Relaxed structures from a DFT study of these cases:
- trichloro(cyclopentadienyl)hafnium adsorbed on TiN(111), with a full layer of O in the places of the next N, and H on one O in three
- the reaction O-H* + HfCpCl3 → O-Hf(C5H5)Cl2* + HCl (HfCpCl3 = trichloro(cyclopentadienyl)hafnium) on TiN(111), with a full layer of O in the places of the next N, and H on one O in three
- the reaction O-H* + HfCpCl3 → O-HfCl3* + CpH (HfCpCl3 = trichloro(cyclopentadienyl)hafnium) on TiN(111), with a full layer of O in the places of the next N, and H on one O in three

They can include metastable forms and reference structures, such as a clean host or a free molecule. Learned potentials proposed many of the starting structures, and made any amorphous part.

A slab (C5Cl3H9HfN36O24Ti48), relaxed in r2SCAN+rVV10 with the first 48 atoms held:
126
Lattice="10.3475 0 0 -5.1737 8.9612 0 0 0 30" pbc="T T F"
O 1.725 0 6
O 6.898 0 6
O -0.862 1.494 6
O 4.312 1.494 6
O 1.725 2.987 6
O 6.898 2.987 6
O -0.862 4.481 6
O 4.312 4.481 6
O -3.449 5.974 6
O 1.725 5.974 6
O -0.862 7.468 6
O 4.312 7.468 6
Ti 3.449 0 6.95
Ti 8.623 0 6.95
Ti 0.862 1.494 6.95
Ti 6.036 1.494 6.95
Ti -1.725 2.987 6.95
Ti 3.449 2.987 6.95
Ti 0.862 4.481 6.95
Ti 6.036 4.481 6.95
Ti -1.725 5.974 6.95
Ti 3.449 5.974 6.95
Ti -4.312 7.468 6.95
Ti 0.862 7.468 6.95
N 0 0 8.17
N 5.174 0 8.17
N 2.587 1.494 8.17
N 7.761 1.494 8.17
N 0 2.987 8.17
N 5.174 2.987 8.17
N -2.587 4.481 8.17
N 2.587 4.481 8.17
N 0 5.974 8.17
N 5.174 5.974 8.17
N -2.587 7.468 8.17
N 2.587 7.468 8.17
Ti 1.725 0 9.389
Ti 6.898 0 9.389
Ti -0.862 1.494 9.389
Ti 4.312 1.494 9.389
Ti 1.725 2.987 9.389
Ti 6.898 2.987 9.389
Ti -0.862 4.481 9.389
Ti 4.312 4.481 9.389
Ti -3.449 5.974 9.389
Ti 1.725 5.974 9.389
Ti -0.862 7.468 9.389
Ti 4.312 7.468 9.389
N 0.86 1.496 10.613
N 6.034 1.497 10.614
N -1.72 2.987 10.613
N 3.453 2.986 10.612
N 0.86 4.476 10.613
N 6.034 4.476 10.611
N -1.726 5.977 10.612
N 3.446 5.977 10.612
N -4.308 7.467 10.612
N 0.866 7.468 10.612
N -1.727 8.958 10.613
N 3.447 8.956 10.611
Ti 5.174 -0.001 11.833
Ti 2.584 1.494 11.837
Ti 7.762 1.491 11.834
Ti 2.587 4.478 11.834
Ti 7.759 4.478 11.832
Ti 0 5.972 11.833
Ti 5.172 5.973 11.832
Ti 5.172 8.958 11.835
Ti 0.001 2.986 11.854
Ti 5.174 2.988 11.852
Ti -2.587 7.468 11.85
Ti 2.588 7.467 11.851
N -0.856 1.502 13.07
N 4.315 1.502 13.069
N 1.712 2.986 13.071
N 6.886 2.984 13.066
N -0.856 4.468 13.068
N 4.317 4.468 13.066
N -3.443 5.981 13.063
N 1.728 5.982 13.065
N -0.876 7.467 13.067
N 4.298 7.468 13.064
N -3.443 8.951 13.067
N 1.73 8.95 13.067
Ti 8.54 2.985 14.25
Ti 6.075 4.548 14.248
Ti 3.49 5.91 14.236
Ti 0.779 7.465 14.247
Ti 5.961 7.464 14.239
Ti 3.488 0.068 14.258
Ti 8.66 0.067 14.251
Ti 0.901 1.419 14.251
Ti 6.074 1.423 14.251
Ti 3.369 2.986 14.256
Ti 0.904 4.549 14.251
Ti -1.685 5.903 14.251
O 2.585 1.49 15.27
O 7.76 1.491 15.269
O 2.591 4.482 15.277
O 7.758 4.48 15.266
O -0.001 5.972 15.268
O 5.175 5.97 15.275
O -0.001 8.957 15.266
O 5.171 8.951 15.278
O -0.004 2.986 15.383
O 5.174 2.988 15.369
O -2.59 7.464 15.365
O 2.58 7.466 15.381
H -0.026 2.996 16.345
H 5.242 3.011 16.336
H -2.588 7.416 16.334
H 2.548 7.469 16.345
H 3.573 5.303 17.244
H 4.832 7.687 17.209
C 3.76 5.94 18.099
C 4.42 7.194 18.081
Cl 6.018 3.468 18.418
Cl -2.598 6.827 18.494
Hf 5.885 5.641 19.308
C 3.422 5.647 19.445
C 4.484 7.672 19.415
H 4.953 8.592 19.733
H 2.935 4.747 19.792
C 3.863 6.72 20.256
H 3.775 6.783 21.329
Cl 6.461 5.293 21.541

A slab (C5Cl3H9HfN36O24Ti48), relaxed in r2SCAN+rVV10 with the first 48 atoms held:
126
Lattice="10.3475 0 0 -5.1737 8.9612 0 0 0 30" pbc="T T F"
O 1.725 0 6
O 6.898 0 6
O -0.862 1.494 6
O 4.312 1.494 6
O 1.725 2.987 6
O 6.898 2.987 6
O -0.862 4.481 6
O 4.312 4.481 6
O -3.449 5.974 6
O 1.725 5.974 6
O -0.862 7.468 6
O 4.312 7.468 6
Ti 3.449 0 6.95
Ti 8.623 0 6.95
Ti 0.862 1.494 6.95
Ti 6.036 1.494 6.95
Ti -1.725 2.987 6.95
Ti 3.449 2.987 6.95
Ti 0.862 4.481 6.95
Ti 6.036 4.481 6.95
Ti -1.725 5.974 6.95
Ti 3.449 5.974 6.95
Ti -4.312 7.468 6.95
Ti 0.862 7.468 6.95
N 0 0 8.17
N 5.174 0 8.17
N 2.587 1.494 8.17
N 7.761 1.494 8.17
N 0 2.987 8.17
N 5.174 2.987 8.17
N -2.587 4.481 8.17
N 2.587 4.481 8.17
N 0 5.974 8.17
N 5.174 5.974 8.17
N -2.587 7.468 8.17
N 2.587 7.468 8.17
Ti 1.725 0 9.389
Ti 6.898 0 9.389
Ti -0.862 1.494 9.389
Ti 4.312 1.494 9.389
Ti 1.725 2.987 9.389
Ti 6.898 2.987 9.389
Ti -0.862 4.481 9.389
Ti 4.312 4.481 9.389
Ti -3.449 5.974 9.389
Ti 1.725 5.974 9.389
Ti -0.862 7.468 9.389
Ti 4.312 7.468 9.389
N 0.861 1.497 10.612
N 6.033 1.496 10.612
N -1.721 2.987 10.612
N 3.453 2.987 10.612
N 0.86 4.477 10.613
N 6.034 4.476 10.612
N -1.727 5.977 10.613
N 3.447 5.978 10.613
N -4.307 7.467 10.613
N 0.866 7.467 10.614
N -1.727 8.956 10.612
N 3.447 8.957 10.611
Ti 2.586 1.491 11.833
Ti 7.758 1.492 11.831
Ti 2.586 4.48 11.833
Ti 7.759 4.478 11.835
Ti -0.003 5.974 11.836
Ti 5.175 5.972 11.833
Ti -5.174 8.96 11.831
Ti 0 8.96 11.834
Ti -0.001 2.988 11.851
Ti 5.174 2.987 11.851
Ti -2.586 7.467 11.852
Ti 2.587 7.468 11.851
N -0.857 1.501 13.063
N 4.315 1.502 13.065
N 1.711 2.987 13.066
N 6.885 2.988 13.064
N -0.856 4.47 13.067
N 4.317 4.469 13.067
N -3.444 5.983 13.069
N 1.728 5.983 13.069
N -0.875 7.467 13.071
N 4.299 7.466 13.066
N -3.443 8.948 13.068
N 1.73 8.948 13.065
Ti 8.661 0.067 14.248
Ti 0.902 1.424 14.25
Ti 6.076 1.428 14.235
Ti 3.367 2.985 14.247
Ti 8.548 2.983 14.239
Ti 5.952 7.468 14.25
Ti 3.491 0.069 14.252
Ti 0.901 4.548 14.258
Ti 6.072 4.549 14.25
Ti -1.686 5.9 14.252
Ti 3.486 5.905 14.251
Ti 0.782 7.466 14.255
O 5.177 0.002 15.277
O 10.344 0 15.266
O 2.586 1.492 15.267
O 7.761 1.49 15.275
O 2.586 4.477 15.265
O 7.758 4.47 15.278
O -0.003 5.972 15.27
O 5.173 5.973 15.268
O -0.002 2.984 15.364
O 5.166 2.986 15.379
O -2.591 7.467 15.383
O 2.587 7.468 15.369
H -0.001 2.937 16.334
H 5.135 2.987 16.343
H -2.612 7.475 16.345
H 2.655 7.492 16.336
H 6.154 0.82 17.242
H 7.399 3.212 17.211
C 6.337 1.456 18.098
C 6.988 2.715 18.081
Cl 3.442 7.96 18.412
Cl -0.025 2.367 18.494
Hf 8.465 1.169 19.305
C 6.002 1.158 19.443
C 7.05 3.191 19.416
H 7.513 4.113 19.737
H 5.522 0.254 19.789
C 6.435 2.233 20.255
H 6.346 2.292 21.328
Cl 9.049 0.821 21.536

A slab (C5Cl3H9HfN36O24Ti48), relaxed in r2SCAN+rVV10 with the first 48 atoms held:
126
Lattice="10.3475 0 0 -5.1737 8.9612 0 0 0 30" pbc="T T F"
O 1.725 0 6
O 6.898 0 6
O -0.862 1.494 6
O 4.312 1.494 6
O 1.725 2.987 6
O 6.898 2.987 6
O -0.862 4.481 6
O 4.312 4.481 6
O -3.449 5.974 6
O 1.725 5.974 6
O -0.862 7.468 6
O 4.312 7.468 6
Ti 3.449 0 6.95
Ti 8.623 0 6.95
Ti 0.862 1.494 6.95
Ti 6.036 1.494 6.95
Ti -1.725 2.987 6.95
Ti 3.449 2.987 6.95
Ti 0.862 4.481 6.95
Ti 6.036 4.481 6.95
Ti -1.725 5.974 6.95
Ti 3.449 5.974 6.95
Ti -4.312 7.468 6.95
Ti 0.862 7.468 6.95
N 0 0 8.17
N 5.174 0 8.17
N 2.587 1.494 8.17
N 7.761 1.494 8.17
N 0 2.987 8.17
N 5.174 2.987 8.17
N -2.587 4.481 8.17
N 2.587 4.481 8.17
N 0 5.974 8.17
N 5.174 5.974 8.17
N -2.587 7.468 8.17
N 2.587 7.468 8.17
Ti 1.725 0 9.389
Ti 6.898 0 9.389
Ti -0.862 1.494 9.389
Ti 4.312 1.494 9.389
Ti 1.725 2.987 9.389
Ti 6.898 2.987 9.389
Ti -0.862 4.481 9.389
Ti 4.312 4.481 9.389
Ti -3.449 5.974 9.389
Ti 1.725 5.974 9.389
Ti -0.862 7.468 9.389
Ti 4.312 7.468 9.389
N 0.86 1.497 10.612
N 6.034 1.497 10.613
N -1.72 2.987 10.613
N 3.453 2.986 10.612
N 0.859 4.476 10.613
N 6.034 4.477 10.611
N -1.727 5.977 10.612
N 3.447 5.977 10.613
N -4.307 7.467 10.613
N 0.867 7.467 10.612
N -1.727 8.957 10.612
N 3.447 8.956 10.611
Ti 2.583 1.493 11.833
Ti 7.761 1.491 11.833
Ti 2.587 4.479 11.833
Ti 7.76 4.479 11.834
Ti -0.001 5.974 11.833
Ti 5.173 5.974 11.835
Ti 0.001 8.958 11.832
Ti 5.173 8.96 11.833
Ti 0.001 2.987 11.853
Ti 5.173 2.988 11.852
Ti -2.586 7.467 11.852
Ti 2.588 7.469 11.851
N -0.856 1.502 13.068
N 4.315 1.502 13.065
N 1.712 2.986 13.068
N 6.886 2.986 13.065
N -0.858 4.468 13.067
N 4.317 4.47 13.068
N -3.444 5.983 13.068
N 1.73 5.983 13.067
N -0.875 7.467 13.068
N 4.298 7.467 13.068
N 1.732 8.948 13.066
N -3.443 8.95 13.067
Ti 3.49 0.071 14.249
Ti 0.903 1.421 14.249
Ti 6.076 1.421 14.245
Ti 8.54 2.984 14.249
Ti 0.899 4.55 14.248
Ti -1.685 5.901 14.249
Ti 3.49 5.903 14.25
Ti 0.779 7.466 14.247
Ti 5.955 7.469 14.248
Ti 8.663 0.067 14.251
Ti 3.369 2.986 14.251
Ti 6.076 4.548 14.252
O 2.587 1.49 15.272
O 7.758 1.491 15.27
O 5.176 2.978 15.349
O 2.583 4.481 15.268
O 7.759 4.478 15.272
O -0.001 5.972 15.271
O 5.173 5.975 15.268
O -0.002 8.96 15.269
O 5.172 8.959 15.271
O -0.002 2.984 15.382
O -2.587 7.467 15.382
O 2.585 7.467 15.384
H 5.195 2.937 16.317
H -0.009 2.978 16.345
H -2.571 7.473 16.345
H 2.57 7.479 16.346
H 2.849 4.426 17.994
H 5.178 5.751 17.983
C 3.824 3.987 18.128
C 5.057 4.688 18.125
C 4.099 2.618 18.342
C 6.098 3.749 18.322
H 3.372 1.824 18.412
H 7.151 3.972 18.371
C 5.508 2.468 18.471
H 6.031 1.543 18.662
Hf 4.763 3.807 20.422
Cl 3.292 5.525 20.992
Cl 6.78 4.382 21.436
Cl 4.007 1.926 21.569

A slab (C5Cl3H9HfN36O24Ti48), relaxed in r2SCAN+rVV10 with the first 48 atoms held:
126
Lattice="10.3475 0 0 -5.1737 8.9612 0 0 0 30" pbc="T T F"
O 1.725 0 6
O 6.898 0 6
O -0.862 1.494 6
O 4.312 1.494 6
O 1.725 2.987 6
O 6.898 2.987 6
O -0.862 4.481 6
O 4.312 4.481 6
O -3.449 5.974 6
O 1.725 5.974 6
O -0.862 7.468 6
O 4.312 7.468 6
Ti 3.449 0 6.95
Ti 8.623 0 6.95
Ti 0.862 1.494 6.95
Ti 6.036 1.494 6.95
Ti -1.725 2.987 6.95
Ti 3.449 2.987 6.95
Ti 0.862 4.481 6.95
Ti 6.036 4.481 6.95
Ti -1.725 5.974 6.95
Ti 3.449 5.974 6.95
Ti -4.312 7.468 6.95
Ti 0.862 7.468 6.95
N 0 0 8.17
N 5.174 0 8.17
N 2.587 1.494 8.17
N 7.761 1.494 8.17
N 0 2.987 8.17
N 5.174 2.987 8.17
N -2.587 4.481 8.17
N 2.587 4.481 8.17
N 0 5.974 8.17
N 5.174 5.974 8.17
N -2.587 7.468 8.17
N 2.587 7.468 8.17
Ti 1.725 0 9.389
Ti 6.898 0 9.389
Ti -0.862 1.494 9.389
Ti 4.312 1.494 9.389
Ti 1.725 2.987 9.389
Ti 6.898 2.987 9.389
Ti -0.862 4.481 9.389
Ti 4.312 4.481 9.389
Ti -3.449 5.974 9.389
Ti 1.725 5.974 9.389
Ti -0.862 7.468 9.389
Ti 4.312 7.468 9.389
N 0.86 1.497 10.613
N 6.034 1.497 10.612
N -1.721 2.986 10.612
N 3.453 2.987 10.612
N 0.86 4.476 10.611
N 6.034 4.476 10.612
N -1.727 5.978 10.612
N 3.447 5.977 10.612
N -4.307 7.467 10.611
N 0.866 7.467 10.613
N -1.727 8.957 10.612
N 3.447 8.957 10.612
Ti 2.585 1.492 11.833
Ti 7.76 1.492 11.831
Ti -2.586 4.48 11.83
Ti 2.585 4.479 11.833
Ti -0.002 5.973 11.833
Ti 5.173 5.974 11.832
Ti -0.001 8.959 11.832
Ti 5.174 8.959 11.833
Ti 0 2.988 11.851
Ti 5.173 2.987 11.851
Ti -2.587 7.467 11.851
Ti 2.587 7.468 11.851
N -0.858 1.502 13.066
N 4.316 1.502 13.066
N 1.712 2.986 13.068
N 6.886 2.986 13.064
N -0.857 4.469 13.067
N 4.316 4.469 13.065
N -3.443 5.984 13.067
N 1.729 5.983 13.067
N -0.876 7.467 13.067
N 4.298 7.466 13.067
N -3.443 8.949 13.067
N 1.73 8.948 13.067
Ti 8.662 0.069 14.249
Ti 0.9 1.421 14.247
Ti 6.076 1.422 14.249
Ti 3.369 2.986 14.249
Ti 8.538 2.986 14.247
Ti 0.901 4.549 14.249
Ti 6.075 4.548 14.246
Ti -1.685 5.901 14.248
Ti 3.491 5.901 14.249
Ti 0.78 7.465 14.248
Ti 5.953 7.467 14.248
Ti 3.49 0.07 14.25
O 2.582 1.489 15.266
O 7.759 1.492 15.27
O 5.181 2.986 15.349
O 2.583 4.48 15.27
O 7.758 4.478 15.269
O -0.001 5.972 15.27
O 5.173 5.97 15.271
O -0.002 8.959 15.271
O 5.172 8.959 15.27
O -0.003 2.986 15.382
O -2.588 7.465 15.382
O 2.586 7.467 15.382
H -0.023 2.988 16.345
H 5.213 3.007 16.316
H -2.59 7.45 16.344
H 2.591 7.481 16.344
H 2.66 1.712 17.956
H 2.988 4.37 18.005
C 3.593 2.228 18.111
C 3.767 3.636 18.14
C 4.853 1.626 18.321
H 5.054 0.568 18.366
C 5.14 3.904 18.358
H 5.591 4.88 18.438
C 5.813 2.66 18.485
H 6.866 2.523 18.681
Hf 4.273 2.825 20.425
Cl 2.003 2.755 20.96
Cl 5.233 1.015 21.531
Cl 5.096 4.719 21.503

A slab (C5Cl3H9HfN36O24Ti48), relaxed in r2SCAN+rVV10 with the first 48 atoms held:
126
Lattice="10.3475 0 0 -5.1737 8.9612 0 0 0 30" pbc="T T F"
O 1.725 0 6
O 6.898 0 6
O -0.862 1.494 6
O 4.312 1.494 6
O 1.725 2.987 6
O 6.898 2.987 6
O -0.862 4.481 6
O 4.312 4.481 6
O -3.449 5.974 6
O 1.725 5.974 6
O -0.862 7.468 6
O 4.312 7.468 6
Ti 3.449 0 6.95
Ti 8.623 0 6.95
Ti 0.862 1.494 6.95
Ti 6.036 1.494 6.95
Ti -1.725 2.987 6.95
Ti 3.449 2.987 6.95
Ti 0.862 4.481 6.95
Ti 6.036 4.481 6.95
Ti -1.725 5.974 6.95
Ti 3.449 5.974 6.95
Ti -4.312 7.468 6.95
Ti 0.862 7.468 6.95
N 0 0 8.17
N 5.174 0 8.17
N 2.587 1.494 8.17
N 7.761 1.494 8.17
N 0 2.987 8.17
N 5.174 2.987 8.17
N -2.587 4.481 8.17
N 2.587 4.481 8.17
N 0 5.974 8.17
N 5.174 5.974 8.17
N -2.587 7.468 8.17
N 2.587 7.468 8.17
Ti 1.725 0 9.389
Ti 6.898 0 9.389
Ti -0.862 1.494 9.389
Ti 4.312 1.494 9.389
Ti 1.725 2.987 9.389
Ti 6.898 2.987 9.389
Ti -0.862 4.481 9.389
Ti 4.312 4.481 9.389
Ti -3.449 5.974 9.389
Ti 1.725 5.974 9.389
Ti -0.862 7.468 9.389
Ti 4.312 7.468 9.389
N 0.861 1.497 10.612
N 6.033 1.496 10.612
N -1.721 2.987 10.611
N 3.453 2.987 10.612
N 0.86 4.477 10.613
N 6.034 4.476 10.612
N -1.727 5.977 10.613
N 3.448 5.978 10.612
N -4.307 7.467 10.614
N 0.866 7.467 10.614
N -1.727 8.956 10.612
N 3.447 8.957 10.611
Ti 2.586 1.491 11.833
Ti 7.758 1.492 11.831
Ti 2.586 4.48 11.832
Ti 7.759 4.478 11.835
Ti -0.002 5.974 11.836
Ti 5.175 5.972 11.833
Ti -5.174 8.96 11.831
Ti 0 8.96 11.834
Ti 0 2.988 11.851
Ti 5.174 2.987 11.851
Ti -2.586 7.467 11.852
Ti 2.587 7.468 11.851
N -0.856 1.5 13.063
N 4.315 1.503 13.066
N 1.711 2.987 13.066
N 6.885 2.988 13.064
N -0.856 4.47 13.067
N 4.316 4.469 13.067
N -3.443 5.982 13.069
N 1.728 5.983 13.069
N -0.875 7.467 13.071
N 4.3 7.466 13.065
N -3.443 8.948 13.068
N 1.73 8.948 13.065
Ti 8.66 0.067 14.248
Ti 0.902 1.424 14.249
Ti 6.077 1.428 14.235
Ti 3.367 2.986 14.247
Ti 8.548 2.983 14.238
Ti 5.952 7.468 14.25
Ti 3.491 0.07 14.252
Ti 0.901 4.548 14.257
Ti 6.073 4.549 14.25
Ti -1.686 5.899 14.252
Ti 3.487 5.904 14.251
Ti 0.782 7.465 14.255
O 5.177 0.002 15.277
O 10.345 0 15.265
O 2.586 1.492 15.267
O 7.761 1.49 15.275
O 2.586 4.478 15.265
O 7.758 4.47 15.277
O -0.003 5.972 15.27
O 5.173 5.972 15.268
O -0.002 2.984 15.364
O 5.167 2.986 15.379
O -2.591 7.467 15.383
O 2.587 7.469 15.368
H 0.001 2.932 16.334
H 5.137 2.988 16.343
H -2.611 7.475 16.345
H 2.651 7.493 16.336
H 7.425 3.204 17.199
H 6.143 0.832 17.254
C 6.339 1.472 18.104
C 7.012 2.72 18.075
Cl 3.402 7.942 18.425
Cl -0.006 2.322 18.487
Hf 8.467 1.159 19.306
C 7.087 3.205 19.406
C 6.004 1.191 19.453
H 7.568 4.121 19.717
H 5.509 0.299 19.808
C 6.459 2.265 20.255
H 6.376 2.334 21.328
Cl 9.049 0.81 21.538

A slab (C5Cl3H9HfN36O24Ti48), relaxed in r2SCAN+rVV10 with the first 48 atoms held:
126
Lattice="10.3475 0 0 -5.1737 8.9612 0 0 0 30" pbc="T T F"
O 1.725 0 6
O 6.898 0 6
O -0.862 1.494 6
O 4.312 1.494 6
O 1.725 2.987 6
O 6.898 2.987 6
O -0.862 4.481 6
O 4.312 4.481 6
O -3.449 5.974 6
O 1.725 5.974 6
O -0.862 7.468 6
O 4.312 7.468 6
Ti 3.449 0 6.95
Ti 8.623 0 6.95
Ti 0.862 1.494 6.95
Ti 6.036 1.494 6.95
Ti -1.725 2.987 6.95
Ti 3.449 2.987 6.95
Ti 0.862 4.481 6.95
Ti 6.036 4.481 6.95
Ti -1.725 5.974 6.95
Ti 3.449 5.974 6.95
Ti -4.312 7.468 6.95
Ti 0.862 7.468 6.95
N 0 0 8.17
N 5.174 0 8.17
N 2.587 1.494 8.17
N 7.761 1.494 8.17
N 0 2.987 8.17
N 5.174 2.987 8.17
N -2.587 4.481 8.17
N 2.587 4.481 8.17
N 0 5.974 8.17
N 5.174 5.974 8.17
N -2.587 7.468 8.17
N 2.587 7.468 8.17
Ti 1.725 0 9.389
Ti 6.898 0 9.389
Ti -0.862 1.494 9.389
Ti 4.312 1.494 9.389
Ti 1.725 2.987 9.389
Ti 6.898 2.987 9.389
Ti -0.862 4.481 9.389
Ti 4.312 4.481 9.389
Ti -3.449 5.974 9.389
Ti 1.725 5.974 9.389
Ti -0.862 7.468 9.389
Ti 4.312 7.468 9.389
N 0.86 1.492 10.613
N 6.031 1.5 10.611
N -1.723 2.993 10.612
N 3.453 2.986 10.611
N 0.864 4.48 10.613
N 6.031 4.479 10.615
N -1.726 5.979 10.611
N 3.451 5.977 10.614
N -4.308 7.461 10.616
N 0.869 7.468 10.611
N -1.73 8.954 10.614
N 3.448 8.956 10.609
Ti 2.59 1.499 11.824
Ti 7.763 1.49 11.81
Ti 0.003 2.986 11.832
Ti -2.595 4.494 11.84
Ti 2.598 4.481 11.845
Ti -0.005 5.978 11.824
Ti 5.173 5.972 11.84
Ti 5.174 8.947 11.838
Ti -0.003 8.959 11.829
Ti 5.171 2.994 11.856
Ti -2.594 7.46 11.861
Ti 2.594 7.462 11.855
N -0.857 1.509 13.054
N 4.311 1.498 13.066
N 1.714 2.983 13.063
N 6.885 2.986 13.056
N -0.854 4.473 13.06
N 4.316 4.472 13.075
N -3.45 5.986 13.079
N 1.728 5.985 13.064
N -0.874 7.465 13.07
N 4.303 7.46 13.07
N -3.443 8.944 13.068
N 1.728 8.95 13.056
Ti 8.654 0.065 14.225
Ti 0.902 1.422 14.248
Ti 6.067 1.425 14.247
Ti 8.538 2.989 14.245
Ti 0.904 4.543 14.244
Ti 6.054 4.527 14.243
Ti 3.484 0.055 14.266
Ti 3.379 2.978 14.255
Ti -1.685 5.913 14.259
Ti 3.47 5.925 14.252
Ti 0.79 7.465 14.264
Ti 5.974 7.461 14.262
O 0.005 0.014 15.207
O 7.762 1.495 15.236
O -2.565 4.483 15.211
O 2.576 4.467 15.248
O 2.579 1.493 15.26
O 5.177 2.955 15.345
O 0.005 5.969 15.258
O 2.571 7.48 15.345
O 0.003 8.959 15.254
O -0.008 2.982 15.374
O -2.591 7.461 15.397
O 5.111 5.928 15.564
H -0.045 2.963 16.339
H 5.441 3.054 16.299
H 2.791 7.662 16.298
H -2.647 7.422 16.374
H 3.164 3.252 17.421
H 1.821 5.587 17.392
Cl 6.551 3.911 17.72
Hf 4.96 5.848 17.714
Cl 4.109 8.199 17.716
C 3.26 4.05 18.142
C 2.55 5.281 18.128
Cl -3.402 6.975 18.52
C 4.083 4.041 19.288
C 2.943 6.016 19.267
H 2.593 6.997 19.535
H 4.755 3.251 19.573
C 3.918 5.269 19.965
H 4.431 5.575 20.864

A slab (Cl3H3HfN36O24Ti48), relaxed in r2SCAN+rVV10 with the first 48 atoms held:
115
Lattice="10.3475 0 0 -5.1737 8.9612 0 0 0 30" pbc="T T F"
O 1.725 0 6
O 6.898 0 6
O -0.862 1.494 6
O 4.311 1.494 6
O 1.725 2.987 6
O 6.898 2.987 6
O -0.862 4.481 6
O 4.311 4.481 6
O -3.449 5.974 6
O 1.725 5.974 6
O -0.862 7.468 6
O 4.312 7.468 6
Ti 3.449 0 6.95
Ti 8.623 0 6.95
Ti 0.862 1.494 6.95
Ti 6.036 1.494 6.95
Ti -1.725 2.987 6.95
Ti 3.449 2.987 6.95
Ti 0.862 4.481 6.95
Ti 6.036 4.481 6.95
Ti -1.725 5.974 6.95
Ti 3.449 5.974 6.95
Ti -4.311 7.468 6.95
Ti 0.862 7.468 6.95
N 0 0 8.169
N 5.174 0 8.169
N 2.587 1.494 8.169
N 7.761 1.494 8.169
N 0 2.987 8.169
N 5.174 2.987 8.169
N -2.587 4.481 8.169
N 2.587 4.481 8.169
N 0 5.974 8.169
N 5.174 5.974 8.169
N -2.587 7.468 8.169
N 2.587 7.468 8.169
Ti 1.725 0 9.389
Ti 6.898 0 9.389
Ti -0.862 1.494 9.389
Ti 4.311 1.494 9.389
Ti 1.725 2.987 9.389
Ti 6.898 2.987 9.389
Ti -0.862 4.481 9.389
Ti 4.311 4.481 9.389
Ti -3.449 5.974 9.389
Ti 1.725 5.974 9.389
Ti -0.862 7.468 9.389
Ti 4.312 7.468 9.389
N 0.86 1.496 10.615
N 6.034 1.5 10.612
N -1.721 2.983 10.615
N 3.452 2.99 10.614
N 0.861 4.473 10.612
N 6.034 4.477 10.614
N -1.728 5.974 10.607
N 3.451 5.978 10.616
N -4.311 7.467 10.611
N 0.864 7.467 10.607
N -1.728 8.96 10.608
N 3.45 8.956 10.615
Ti 0.002 0 11.843
Ti 5.179 0.007 11.812
Ti 2.596 1.487 11.836
Ti 7.755 1.486 11.843
Ti -2.577 4.484 11.837
Ti 2.583 4.486 11.843
Ti 0.005 5.963 11.812
Ti 5.175 5.972 11.844
Ti -2.591 7.467 11.837
Ti 2.565 7.467 11.845
Ti 0 2.987 11.852
Ti 5.173 2.988 11.851
N -0.87 7.466 13.029
N -0.859 1.504 13.075
N 4.317 1.502 13.067
N 1.703 3 13.076
N 6.876 2.972 13.076
N -0.857 4.469 13.068
N 4.315 4.466 13.076
N 1.741 5.973 13.051
N 6.89 5.983 13.059
N 4.322 7.466 13.081
N -3.458 8.949 13.057
N 1.741 8.959 13.052
Ti 3.424 0.05 14.217
Ti -1.748 5.92 14.218
Ti 0.834 7.465 14.156
Ti 8.676 0.048 14.271
Ti 0.896 1.432 14.261
Ti 6.046 1.395 14.264
Ti 3.358 3.007 14.261
Ti 8.532 2.964 14.261
Ti 6.069 4.537 14.262
Ti 0.871 4.577 14.265
Ti 3.501 5.922 14.271
Ti -4.286 7.465 14.324
O 2.588 1.501 15.233
O 7.762 4.468 15.233
O 7.747 1.473 15.256
O 2.573 4.496 15.257
O 5.183 5.971 15.261
O 2.586 7.466 15.339
O -5.165 8.959 15.26
O -0.009 3 15.389
O 5.164 2.969 15.389
O -0.055 6.077 15.358
O -2.447 7.466 15.377
O -0.054 8.856 15.356
H 2.39 7.466 16.311
H -0.02 3.009 16.355
H 5.154 2.952 16.355
Hf -0.887 7.467 16.902
Cl 1.275 7.471 17.99
Cl 3.374 0.309 18.089
Cl -1.8 5.666 18.091
